Relaxed crystal structures

MnPd3O8 (R-3m), relaxed in r2SCAN:
{"group": "R-3m", "cell": {"a": 6.061, "c": 14.107}, "sites": [["Mn", "3a", 0, 0, 0], ["Pd", "9d", 0.5, 0, 0.5], ["O", "6c", 0, 0, 0.2365], ["O", "18h", 0.1422, 0.8578, 0.0836]]}

MgMnAl2O6 (R3), relaxed in r2SCAN:
{"group": "R3", "cell": {"a": 4.853, "c": 13.201}, "sites": [["Mg", "3a", 0, 0, 0.359], ["Mn", "3a", 0, 0, 0.1535], ["Al", "3a", 0, 0, 0.6457], ["Al", "3a", 0, 0, 0.8496], ["O", "9b", 0.3138, -0.0048, 0.2458], ["O", "9b", 0.69, -0.0319, 0.7506]]}

MnB4O7 (F-43m), relaxed in r2SCAN:
{"group": "F-43m", "cell": {"a": 7.453}, "sites": [["Mn", "4a", 0, 0, 0], ["B", "16e", 0.3889, 0.3889, 0.3889], ["O", "24f", 0.276, 0, 0], ["O", "4c", 0.25, 0.25, 0.25]]}

MnB4O6N (I-4m2), relaxed in r2SCAN:
{"group": "I-4m2", "cell": {"a": 5.071, "c": 7.425}, "sites": [["Mn", "2a", 0, 0, 0], ["N", "2c", 0, 0.5, 0.25], ["B", "8i", 0, 0.7578, 0.3787], ["O", "4e", 0, 0, 0.2761], ["O", "8g", 0.2652, 0.2652, 0]]}

MnB4O5N2 (Imm2), relaxed in r2SCAN:
{"group": "Imm2", "cell": {"a": 5.024, "b": 5.114, "c": 7.195}, "sites": [["Mn", "2a", 0, 0, 0.005], ["N", "2b", 0, 0.5, 0.2436], ["N", "2a", 0, 0, 0.2532], ["B", "4d", 0, 0.7562, 0.365], ["B", "4c", 0.7555, 0, 0.6163], ["O", "2a", 0, 0, 0.7272], ["O", "8e", 0.2625, 0.2656, -0.0064]]}
